Relaxed surfaces of Hg4CdTeSe4 (I-4m2)

Miller indices refer to the conventional cell with roughly a = 4.5 Å, c = 31.6 Å. A slab's termination, or an adsorbate's site, needn't be the most stable one. Unless it was free, the lattice is the bulk crystal's, which may come from another functional.

A (001) slab (1 Cd, 4 Hg, 4 Se and 1 Te atoms), relaxed in r2SCAN+rVV10 with the first 4 atoms held:
10
Lattice="4.4032 0 0 0 4.4032 0 0 0 28.1178" pbc="T T F"
Hg 0 0 11.942
Se 0 2.202 13.449
Cd 2.202 2.202 14.921
Se 2.202 0 16.393
Te 0 2.202 7.209
Hg 2.202 2.202 8.879
Se 2.202 0 10.477
Hg 0 0 17.873
Se 0 2.202 19.448
Hg 2.202 2.202 20.947

A (116) slab (4 Cd, 16 Hg, 16 Se and 4 Te atoms), relaxed in r2SCAN+rVV10 with the first 18 atoms held:
40
Lattice="6.227 0 0 0 18.0646 0 0 0 26.8234" pbc="T T F"
Se 4.67 8.588 11.091
Se 1.557 15.3 11.508
Hg 0 6.484 11.638
Te 4.67 4.203 12.079
Cd 3.114 13.235 12.079
Hg 0 1.922 12.52
Se 1.557 11.17 12.65
Se 4.67 17.882 13.068
Hg 3.114 9.075 13.204
Hg 0 15.785 13.62
Se 1.557 6.978 13.756
Se 4.67 13.69 14.173
Hg 3.114 4.874 14.303
Te 1.557 2.593 14.744
Cd 0 11.625 14.744
Hg 3.114 0.312 15.185
Se 4.67 9.56 15.315
Se 1.557 16.272 15.733
Se 4.464 2.899 7.737
Hg 6.116 4.612 8.384
Se 4.483 16.813 8.679
Hg 5.769 0.941 9.001
Te 1.706 6.27 9.303
Hg 2.978 3.84 9.848
Se 4.43 12.749 9.825
Cd 5.745 14.956 9.97
Se 1.622 1.523 10.427
Hg 3.163 17.386 10.91
Hg 5.72 10.925 11.054
Hg 2.607 13.935 15.769
Hg 0.049 7.474 15.914
Se 4.736 5.273 16.397
Cd 2.632 9.904 16.854
Hg 6.092 2.955 16.976
Se 1.317 12.111 16.998
Te 4.819 0.525 17.52
Hg 2.656 5.854 17.823
Se 1.37 8.047 18.145
Hg 3.003 2.183 18.439
Se 1.351 3.897 19.087
